Relaxed structures from a DFT study of the gas-phase ligand exchange MoH2Cp2 + Zn(C2H5)2 → MoH(C2H5)Cp2 + ZnH(C2H5)

They can include metastable forms and fragments. Learned potentials proposed many of the starting structures.

The reactants' complex (14 C, 22 H, 1 Mo and 1 Zn atoms, singlet), relaxed in ωB97X-D3(BJ):
38
pbc="F F F"
Mo 1.191 -0.345 -0.402
C 0.524 -2.302 0.638
H -0.129 -2.315 1.508
C 1.945 -2.197 0.656
H 2.575 -2.171 1.543
C 2.38 -2.207 -0.71
H 3.415 -2.195 -1.044
C 1.228 -2.298 -1.559
H 1.22 -2.354 -2.645
C 0.089 -2.365 -0.711
H -0.947 -2.423 -1.033
C 3.061 0.633 -1.122
H 3.938 0.068 -1.431
C 2.809 1.129 0.199
H 3.44 1.003 1.076
C 1.599 1.875 0.14
H 1.113 2.372 0.975
C 1.103 1.829 -1.187
H 0.182 2.297 -1.528
C 1.997 1.056 -1.984
H 1.908 0.874 -3.052
H -0.337 -0.054 -1.065
H 0.397 0.033 1.043
Zn -1.549 0.449 0.522
C -1.62 2.392 1.01
H -2.66 2.739 0.862
H -1.01 3.045 0.359
C -1.231 2.625 2.479
H -1.894 2.069 3.164
H -0.205 2.276 2.703
H -1.277 3.687 2.786
C -2.809 -1.109 0.483
H -3.589 -0.931 1.246
H -2.347 -2.071 0.771
C -3.49 -1.257 -0.888
H -4.051 -0.346 -1.159
H -4.208 -2.097 -0.936
H -2.761 -1.417 -1.705
